Relaxed surfaces of Ti4C3N (R-3m)

Miller indices refer to the conventional cell with roughly a = 3.0 Å, c = 29.9 Å. A slab's termination, or an adsorbate's site, needn't be the most stable one. Unless it was free, the lattice is the bulk crystal's, which may come from another functional.

A (01-18) slab (12 C, 4 N and 16 Ti atoms), relaxed in RPBE:
32
Lattice="3.0691 0 0 0 12.2695 0 0 0 21.2484" pbc="T T F"
C 0 6.099 7.305
C 0 9.202 7.3
C 0 0.031 7.36
N 0 3.049 7.396
Ti 1.535 7.652 7.429
Ti 1.535 10.727 7.442
Ti 1.535 1.523 7.53
Ti 1.535 4.59 7.471
N 1.535 1.528 9.527
C 1.535 4.579 9.528
C 1.535 7.658 9.52
Ti 0 9.178 9.539
C 1.535 10.744 9.527
Ti 0 3.103 9.578
Ti 0 6.143 9.557
Ti 0 12.221 9.564
Ti 1.535 1.571 11.684
C 0 3.048 11.721
Ti 1.535 4.614 11.709
C 0 6.134 11.728
Ti 1.535 7.648 11.691
C 0 9.213 11.72
Ti 1.535 10.689 11.671
N 0 12.264 11.722
Ti 0 12.268 13.718
Ti 0 3.064 13.806
Ti 0 6.14 13.819
Ti 0 9.201 13.777
C 1.535 1.491 13.888
C 1.535 4.589 13.949
C 1.535 7.692 13.944
N 1.535 10.743 13.852

A (01-18) slab with N added as an adsorbate (24 C, 9 N and 32 Ti atoms), relaxed in RPBE with the first 32 atoms held:
65
Lattice="6.1381 0 0 0 12.2695 0 0 0 21.2484" pbc="T T F"
C 0 9.202 6.05
C 3.069 9.202 6.05
C 0 0.031 6.11
C 3.069 0.031 6.11
N 0 3.049 6.146
N 3.069 3.049 6.146
C 0 6.099 6.055
C 3.069 6.099 6.055
Ti 1.535 4.59 6.221
Ti 4.604 4.59 6.221
Ti 1.535 7.652 6.179
Ti 4.604 7.652 6.179
Ti 1.535 10.727 6.192
Ti 4.604 10.727 6.192
Ti 1.535 1.523 6.28
Ti 4.604 1.523 6.28
N 1.535 1.528 8.277
N 4.604 1.528 8.277
Ti 0 3.103 8.328
Ti 3.069 3.103 8.328
C 1.535 4.579 8.278
C 4.604 4.579 8.278
Ti 0 6.143 8.307
Ti 3.069 6.143 8.307
C 1.535 7.658 8.27
C 4.604 7.658 8.27
Ti 0 9.178 8.289
Ti 3.069 9.178 8.289
C 1.535 10.744 8.277
C 4.604 10.744 8.277
Ti 0 12.221 8.314
Ti 3.069 12.221 8.314
Ti 4.604 1.577 10.42
Ti 1.535 4.602 10.417
Ti 1.535 7.647 10.436
Ti 4.604 7.66 10.421
Ti 1.535 10.686 10.405
Ti 4.604 10.688 10.414
Ti 1.535 1.583 10.457
C 0.002 3.051 10.481
C 3.067 3.051 10.481
Ti 4.604 4.614 10.468
C 0.007 6.132 10.49
C 3.062 6.132 10.49
C 3.07 9.217 10.461
C 6.137 9.217 10.461
N 3.071 12.258 10.462
N 6.136 12.258 10.462
Ti 0.006 9.226 12.515
Ti 3.063 9.226 12.515
Ti 0.008 12.251 12.457
Ti 3.061 12.251 12.457
C 1.535 1.41 12.597
Ti 3.131 3.008 12.6
Ti 6.077 3.008 12.6
Ti 3.118 6.221 12.565
Ti 6.089 6.221 12.565
N 1.535 10.734 12.596
N 4.604 10.731 12.6
C 4.604 1.493 12.663
C 4.604 4.594 12.698
C 1.535 7.714 12.695
C 4.604 7.694 12.698
C 1.535 4.665 13.066
N 1.535 3.721 13.917

A (01-18) slab with N added as an adsorbate (24 C, 9 N and 32 Ti atoms), relaxed in RPBE with the first 32 atoms held:
65
Lattice="6.1381 0 0 0 12.2695 0 0 0 21.2484" pbc="T T F"
C 0 9.202 6.05
C 3.069 9.202 6.05
C 0 0.031 6.11
C 3.069 0.031 6.11
N 0 3.049 6.146
N 3.069 3.049 6.146
C 0 6.099 6.055
C 3.069 6.099 6.055
Ti 1.535 4.59 6.221
Ti 4.604 4.59 6.221
Ti 1.535 7.652 6.179
Ti 4.604 7.652 6.179
Ti 1.535 10.727 6.192
Ti 4.604 10.727 6.192
Ti 1.535 1.523 6.28
Ti 4.604 1.523 6.28
N 1.535 1.528 8.277
N 4.604 1.528 8.277
Ti 0 3.103 8.328
Ti 3.069 3.103 8.328
C 1.535 4.579 8.278
C 4.604 4.579 8.278
Ti 0 6.143 8.307
Ti 3.069 6.143 8.307
C 1.535 7.658 8.27
C 4.604 7.658 8.27
Ti 0 9.178 8.289
Ti 3.069 9.178 8.289
C 1.535 10.744 8.277
C 4.604 10.744 8.277
Ti 0 12.221 8.314
Ti 3.069 12.221 8.314
Ti 1.535 1.575 10.401
Ti 4.604 1.575 10.433
Ti 4.604 4.608 10.449
Ti 4.604 7.648 10.438
Ti 1.535 7.651 10.429
Ti 1.535 10.688 10.411
Ti 4.604 10.689 10.395
C 3.071 3.042 10.478
C 6.136 3.042 10.478
Ti 1.535 4.607 10.476
C 3.071 6.137 10.471
C 6.136 6.137 10.471
C 0.002 9.206 10.463
C 3.067 9.206 10.463
N 0.005 12.257 10.47
N 3.064 12.257 10.47
Ti 0.007 9.183 12.52
Ti 3.062 9.183 12.52
Ti 3.126 12.182 12.45
Ti 6.081 12.182 12.45
C 4.604 1.478 12.634
Ti 3.118 3.104 12.597
Ti 6.089 3.104 12.597
Ti 0.005 6.153 12.562
Ti 3.064 6.153 12.562
N 1.535 10.735 12.601
N 4.604 10.759 12.618
C 4.604 4.596 12.713
C 1.535 4.68 12.654
C 1.535 7.704 12.682
C 4.604 7.709 12.688
C 1.535 1.443 12.928
N 1.535 2.338 13.854

A (01-18) slab (24 C, 8 N and 32 Ti atoms), relaxed in RPBE with the first 32 atoms held:
64
Lattice="6.1381 0 0 0 12.2695 0 0 0 21.2484" pbc="T T F"
C 0 9.202 6.05
C 3.069 9.202 6.05
C 0 0.031 6.11
C 3.069 0.031 6.11
N 0 3.049 6.146
N 3.069 3.049 6.146
C 0 6.099 6.055
C 3.069 6.099 6.055
Ti 1.535 4.59 6.221
Ti 4.604 4.59 6.221
Ti 1.535 7.652 6.179
Ti 4.604 7.652 6.179
Ti 1.535 10.727 6.192
Ti 4.604 10.727 6.192
Ti 1.535 1.523 6.28
Ti 4.604 1.523 6.28
N 1.535 1.528 8.277
N 4.604 1.528 8.277
Ti 0 3.103 8.328
Ti 3.069 3.103 8.328
C 1.535 4.579 8.278
C 4.604 4.579 8.278
Ti 0 6.143 8.307
Ti 3.069 6.143 8.307
C 1.535 7.658 8.27
C 4.604 7.658 8.27
Ti 0 9.178 8.289
Ti 3.069 9.178 8.289
C 1.535 10.744 8.277
C 4.604 10.744 8.277
Ti 0 12.221 8.314
Ti 3.069 12.221 8.314
Ti 1.535 1.572 10.433
Ti 4.604 1.572 10.433
Ti 1.535 7.649 10.441
Ti 4.604 7.649 10.441
Ti 1.535 10.691 10.42
Ti 4.604 10.691 10.42
C 0 3.05 10.471
C 3.069 3.05 10.471
Ti 1.535 4.614 10.459
Ti 4.604 4.615 10.458
C 0 6.136 10.478
C 3.069 6.136 10.478
C 0 9.214 10.47
C 3.069 9.214 10.47
N 0 12.265 10.471
N 3.069 12.265 10.471
Ti 0 0.003 12.468
Ti 3.069 0.003 12.468
Ti 0 9.204 12.527
Ti 3.069 9.204 12.527
C 1.535 1.495 12.637
C 4.604 1.495 12.637
Ti 0 3.068 12.554
Ti 3.069 3.068 12.554
Ti 0 6.142 12.568
Ti 3.069 6.142 12.568
N 1.535 10.745 12.602
N 4.604 10.746 12.602
C 1.535 4.592 12.696
C 4.604 4.592 12.699
C 1.535 7.693 12.693
C 4.604 7.694 12.692

A (01-18) slab with H added as an adsorbate (24 C, 1 H, 8 N and 32 Ti atoms), relaxed in r2SCAN with the first 32 atoms held:
65
Lattice="6.0888 0 0 0 12.1711 0 0 0 21.2001" pbc="T T F"
C 0 0.035 6.119
C 3.044 0.035 6.119
C 0 6.046 6.066
C 3.044 6.046 6.066
C 0 9.129 6.06
C 3.044 9.129 6.06
N 0 3.022 6.162
N 3.044 3.022 6.162
Ti 1.522 4.553 6.221
Ti 4.567 4.553 6.221
Ti 1.522 7.591 6.176
Ti 4.567 7.591 6.176
Ti 1.522 10.642 6.189
Ti 4.567 10.642 6.189
Ti 1.522 1.512 6.278
Ti 4.567 1.512 6.278
N 1.522 1.515 8.261
N 4.567 1.515 8.261
Ti 0 3.074 8.313
Ti 3.044 3.074 8.313
C 1.522 4.539 8.261
C 4.567 4.539 8.261
Ti 0 6.093 8.291
Ti 3.044 6.093 8.291
C 1.522 7.597 8.252
C 4.567 7.597 8.252
Ti 0 9.106 8.271
Ti 3.044 9.106 8.271
C 1.522 10.661 8.26
C 4.567 10.661 8.26
Ti 0 12.127 8.296
Ti 3.044 12.127 8.296
Ti 1.522 1.545 10.398
Ti 4.567 1.539 10.384
C 0.002 3.019 10.448
C 3.042 3.019 10.448
Ti 1.522 4.573 10.432
Ti 4.567 4.571 10.427
Ti 1.522 7.594 10.405
Ti 4.567 7.599 10.395
C 0 9.143 10.437
C 3.044 9.143 10.437
Ti 1.522 10.61 10.38
Ti 4.567 10.61 10.381
N 0 12.162 10.437
N 3.044 12.162 10.437
C 0.002 6.084 10.456
C 3.042 6.084 10.456
Ti 0.002 12.158 12.417
Ti 3.042 12.158 12.417
Ti 3.074 2.999 12.496
Ti 6.059 2.999 12.496
Ti 3.072 6.121 12.507
Ti 6.061 6.121 12.507
Ti 0.004 9.138 12.473
Ti 3.04 9.138 12.473
N 1.522 10.655 12.54
N 4.566 10.655 12.542
C 1.522 1.462 12.581
C 4.567 1.47 12.59
C 4.566 4.55 12.635
C 1.522 7.646 12.633
C 4.566 7.634 12.628
C 1.522 4.547 12.701
H 1.523 4.719 13.807

A (01-18) slab with N added as an adsorbate (24 C, 9 N and 32 Ti atoms), relaxed in r2SCAN with the first 32 atoms held:
65
Lattice="6.0888 0 0 0 12.1711 0 0 0 21.2001" pbc="T T F"
C 0 0.035 6.119
C 3.044 0.035 6.119
C 0 6.046 6.066
C 3.044 6.046 6.066
C 0 9.129 6.06
C 3.044 9.129 6.06
N 0 3.022 6.162
N 3.044 3.022 6.162
Ti 1.522 4.553 6.221
Ti 4.567 4.553 6.221
Ti 1.522 7.591 6.176
Ti 4.567 7.591 6.176
Ti 1.522 10.642 6.189
Ti 4.567 10.642 6.189
Ti 1.522 1.512 6.278
Ti 4.567 1.512 6.278
N 1.522 1.515 8.261
N 4.567 1.515 8.261
Ti 0 3.074 8.313
Ti 3.044 3.074 8.313
C 1.522 4.539 8.261
C 4.567 4.539 8.261
Ti 0 6.093 8.291
Ti 3.044 6.093 8.291
C 1.522 7.597 8.252
C 4.567 7.597 8.252
Ti 0 9.106 8.271
Ti 3.044 9.106 8.271
C 1.522 10.661 8.26
C 4.567 10.661 8.26
Ti 0 12.127 8.296
Ti 3.044 12.127 8.296
Ti 1.522 1.561 10.428
Ti 4.567 1.562 10.398
C 3.047 3.021 10.443
C 6.087 3.021 10.443
Ti 1.522 4.56 10.433
Ti 4.567 4.577 10.431
Ti 1.522 7.594 10.401
Ti 4.567 7.605 10.383
C 3.045 9.146 10.43
C 6.088 9.146 10.43
Ti 1.522 10.606 10.372
Ti 4.567 10.609 10.382
N 3.047 12.162 10.43
N 6.086 12.162 10.43
C 0.003 6.086 10.457
C 3.041 6.086 10.457
Ti 0.006 12.152 12.414
Ti 3.038 12.152 12.414
C 1.522 1.395 12.534
Ti 3.096 6.163 12.508
Ti 6.037 6.163 12.508
Ti 0.008 9.151 12.467
Ti 3.037 9.151 12.467
N 4.567 10.645 12.536
N 1.522 10.65 12.535
C 4.567 1.473 12.603
Ti 3.094 3 12.555
Ti 6.04 3 12.555
C 4.567 4.561 12.629
C 1.522 7.65 12.64
C 4.567 7.639 12.631
C 1.522 4.6 12.773
N 1.522 3.758 13.749

A (01-18) slab with N added as an adsorbate (24 C, 9 N and 32 Ti atoms), relaxed in r2SCAN with the first 32 atoms held:
65
Lattice="6.0888 0 0 0 12.1711 0 0 0 21.2001" pbc="T T F"
C 0 0.035 6.119
C 3.044 0.035 6.119
C 0 6.046 6.066
C 3.044 6.046 6.066
C 0 9.129 6.06
C 3.044 9.129 6.06
N 0 3.022 6.162
N 3.044 3.022 6.162
Ti 1.522 4.553 6.221
Ti 4.567 4.553 6.221
Ti 1.522 7.591 6.176
Ti 4.567 7.591 6.176
Ti 1.522 10.642 6.189
Ti 4.567 10.642 6.189
Ti 1.522 1.512 6.278
Ti 4.567 1.512 6.278
N 1.522 1.515 8.261
N 4.567 1.515 8.261
Ti 0 3.074 8.313
Ti 3.044 3.074 8.313
C 1.522 4.539 8.261
C 4.567 4.539 8.261
Ti 0 6.093 8.291
Ti 3.044 6.093 8.291
C 1.522 7.597 8.252
C 4.567 7.597 8.252
Ti 0 9.106 8.271
Ti 3.044 9.106 8.271
C 1.522 10.661 8.26
C 4.567 10.661 8.26
Ti 0 12.127 8.296
Ti 3.044 12.127 8.296
Ti 1.522 1.544 10.395
Ti 4.579 1.54 10.378
C 0.005 3.012 10.441
C 3.042 3.013 10.442
Ti 1.508 4.572 10.44
Ti 1.523 7.596 10.404
Ti 4.576 7.6 10.392
C 3.044 9.146 10.434
C 6.088 9.145 10.434
Ti 1.518 10.611 10.374
Ti 4.561 10.611 10.374
N 0.001 12.162 10.431
N 3.045 12.158 10.433
Ti 4.576 4.574 10.453
C 0.003 6.092 10.452
C 3.043 6.091 10.454
Ti 0 12.142 12.413
Ti 3.038 12.15 12.413
Ti 3.097 2.965 12.49
Ti 6.059 2.952 12.548
Ti 3.093 6.159 12.506
Ti 3.036 9.15 12.472
Ti 0.005 9.157 12.47
N 1.526 10.655 12.532
N 4.571 10.659 12.548
C 1.515 1.452 12.577
C 4.564 1.464 12.596
C 4.471 4.549 12.605
Ti 6.062 6.172 12.563
C 4.563 7.644 12.64
C 1.515 7.661 12.631
C 1.529 4.556 12.737
N 0.714 4.549 13.731

A (01-18) slab (24 C, 8 N and 32 Ti atoms), relaxed in HSE06+D4 with the first 32 atoms held:
64
Lattice="6.0888 0 0 0 12.1711 0 0 0 21.2001" pbc="T T F"
C 0 0.035 6.119
C 3.044 0.035 6.119
C 0 6.046 6.066
C 3.044 6.046 6.066
C 0 9.129 6.06
C 3.044 9.129 6.06
N 0 3.022 6.162
N 3.044 3.022 6.162
Ti 1.522 4.553 6.221
Ti 4.567 4.553 6.221
Ti 1.522 7.591 6.176
Ti 4.567 7.591 6.176
Ti 1.522 10.642 6.189
Ti 4.567 10.642 6.189
Ti 1.522 1.512 6.278
Ti 4.567 1.512 6.278
N 1.522 1.515 8.261
N 4.567 1.515 8.261
Ti 0 3.074 8.313
Ti 3.044 3.074 8.313
C 1.522 4.539 8.261
C 4.567 4.539 8.261
Ti 0 6.093 8.291
Ti 3.044 6.093 8.291
C 1.522 7.597 8.252
C 4.567 7.597 8.252
Ti 0 9.106 8.271
Ti 3.044 9.106 8.271
C 1.522 10.661 8.26
C 4.567 10.661 8.26
Ti 0 12.127 8.296
Ti 3.044 12.127 8.296
Ti 1.522 1.553 10.364
Ti 4.567 1.553 10.364
C 0 3.019 10.403
C 3.044 3.019 10.403
Ti 1.522 4.571 10.397
Ti 4.567 4.571 10.397
C 0 6.084 10.413
C 3.044 6.084 10.413
Ti 1.522 7.583 10.377
Ti 4.567 7.583 10.377
C 0 9.142 10.404
C 3.044 9.142 10.404
Ti 1.522 10.606 10.356
Ti 4.567 10.606 10.356
N 0 12.165 10.398
N 3.044 12.165 10.398
Ti 0 0.004 12.361
Ti 3.044 0.004 12.361
Ti 0 9.118 12.422
Ti 3.044 9.118 12.422
C 1.522 1.47 12.52
C 4.567 1.47 12.52
Ti 0 3.039 12.452
Ti 3.044 3.039 12.452
Ti 0 6.082 12.467
Ti 3.044 6.082 12.467
N 1.522 10.661 12.475
N 4.567 10.661 12.475
C 1.522 4.549 12.58
C 4.567 4.549 12.58
C 1.522 7.636 12.573
C 4.567 7.636 12.573

A (01-18) slab with H added as an adsorbate (24 C, 1 H, 8 N and 32 Ti atoms), relaxed in HSE06+D4 with the first 32 atoms held:
65
Lattice="6.0888 0 0 0 12.1711 0 0 0 21.2001" pbc="T T F"
C 0 0.035 6.119
C 3.044 0.035 6.119
C 0 6.046 6.066
C 3.044 6.046 6.066
C 0 9.129 6.06
C 3.044 9.129 6.06
N 0 3.022 6.162
N 3.044 3.022 6.162
Ti 1.522 4.553 6.221
Ti 4.567 4.553 6.221
Ti 1.522 7.591 6.176
Ti 4.567 7.591 6.176
Ti 1.522 10.642 6.189
Ti 4.567 10.642 6.189
Ti 1.522 1.512 6.278
Ti 4.567 1.512 6.278
N 1.522 1.515 8.261
N 4.567 1.515 8.261
Ti 0 3.074 8.313
Ti 3.044 3.074 8.313
C 1.522 4.539 8.261
C 4.567 4.539 8.261
Ti 0 6.093 8.291
Ti 3.044 6.093 8.291
C 1.522 7.597 8.252
C 4.567 7.597 8.252
Ti 0 9.106 8.271
Ti 3.044 9.106 8.271
C 1.522 10.661 8.26
C 4.567 10.661 8.26
Ti 0 12.127 8.296
Ti 3.044 12.127 8.296
Ti 4.567 1.537 10.347
Ti 1.522 1.545 10.363
C 0.002 3.019 10.409
C 3.042 3.019 10.409
Ti 1.522 4.573 10.405
Ti 4.567 4.569 10.395
C 0.002 6.084 10.417
C 3.043 6.084 10.417
Ti 1.522 7.593 10.371
Ti 4.567 7.6 10.363
C 0 9.142 10.401
C 3.044 9.142 10.401
Ti 1.522 10.609 10.351
Ti 4.567 10.608 10.352
N 0 12.161 10.395
N 3.044 12.161 10.395
Ti 3.078 2.998 12.433
Ti 6.056 2.998 12.433
Ti 3.076 6.118 12.442
Ti 6.057 6.118 12.442
Ti 0.006 9.127 12.411
Ti 3.039 9.127 12.411
Ti 0.003 12.163 12.352
Ti 3.042 12.163 12.352
C 1.522 1.455 12.509
C 4.567 1.466 12.518
N 1.522 10.659 12.469
N 4.567 10.659 12.476
C 1.522 4.543 12.622
C 4.567 4.545 12.565
C 1.522 7.649 12.567
C 4.567 7.636 12.554
H 1.523 4.737 13.722

A (01-18) slab with N added as an adsorbate (24 C, 9 N and 32 Ti atoms), relaxed in HSE06+D4 with the first 32 atoms held:
65
Lattice="6.0888 0 0 0 12.1711 0 0 0 21.2001" pbc="T T F"
C 0 0.035 6.119
C 3.044 0.035 6.119
C 0 6.046 6.066
C 3.044 6.046 6.066
C 0 9.129 6.06
C 3.044 9.129 6.06
N 0 3.022 6.162
N 3.044 3.022 6.162
Ti 1.522 4.553 6.221
Ti 4.567 4.553 6.221
Ti 1.522 7.591 6.176
Ti 4.567 7.591 6.176
Ti 1.522 10.642 6.189
Ti 4.567 10.642 6.189
Ti 1.522 1.512 6.278
Ti 4.567 1.512 6.278
N 1.522 1.515 8.261
N 4.567 1.515 8.261
Ti 0 3.074 8.313
Ti 3.044 3.074 8.313
C 1.522 4.539 8.261
C 4.567 4.539 8.261
Ti 0 6.093 8.291
Ti 3.044 6.093 8.291
C 1.522 7.597 8.252
C 4.567 7.597 8.252
Ti 0 9.106 8.271
Ti 3.044 9.106 8.271
C 1.522 10.661 8.26
C 4.567 10.661 8.26
Ti 0 12.127 8.296
Ti 3.044 12.127 8.296
Ti 1.522 10.601 10.346
Ti 1.522 1.564 10.39
Ti 4.567 1.566 10.363
C 3.048 3.021 10.403
C 6.086 3.021 10.403
Ti 1.522 4.553 10.408
Ti 4.567 4.578 10.396
C 0.003 6.084 10.42
C 3.042 6.084 10.42
Ti 1.522 7.589 10.369
Ti 4.567 7.602 10.354
C 3.046 9.145 10.395
C 6.087 9.145 10.395
Ti 4.567 10.606 10.355
N 3.047 12.162 10.39
N 6.086 12.162 10.39
Ti 3.094 6.151 12.448
Ti 6.039 6.151 12.448
Ti 0.006 9.138 12.411
Ti 3.038 9.138 12.411
Ti 0.009 12.163 12.353
Ti 3.035 12.163 12.353
C 1.522 1.383 12.471
C 4.567 1.471 12.53
Ti 3.09 3.02 12.498
Ti 6.043 3.02 12.498
N 4.567 10.646 12.469
N 1.522 10.656 12.47
C 4.567 4.565 12.562
C 4.567 7.642 12.572
C 1.522 7.651 12.574
C 1.522 4.58 12.683
N 1.522 3.697 13.649
